Relaxed structures from a DFT study of the gas-phase addition MoOCl3 + HCl → Mo(OH)Cl4

They can include metastable forms and fragments. Learned potentials proposed many of the starting structures.

A free molecule (4 Cl, 1 H, 1 Mo and 1 O atoms, doublet), relaxed in ωB97X-D3(BJ):
7
pbc="F F F"
Mo 0.233 0.075 0.174
Cl -0.807 1.641 -1.183
Cl 1.166 -1.554 1.456
Cl 2.169 0.474 -0.842
Cl -0.159 1.345 1.953
O -0.971 -1.141 -0.457
H -1.632 -0.84 -1.1
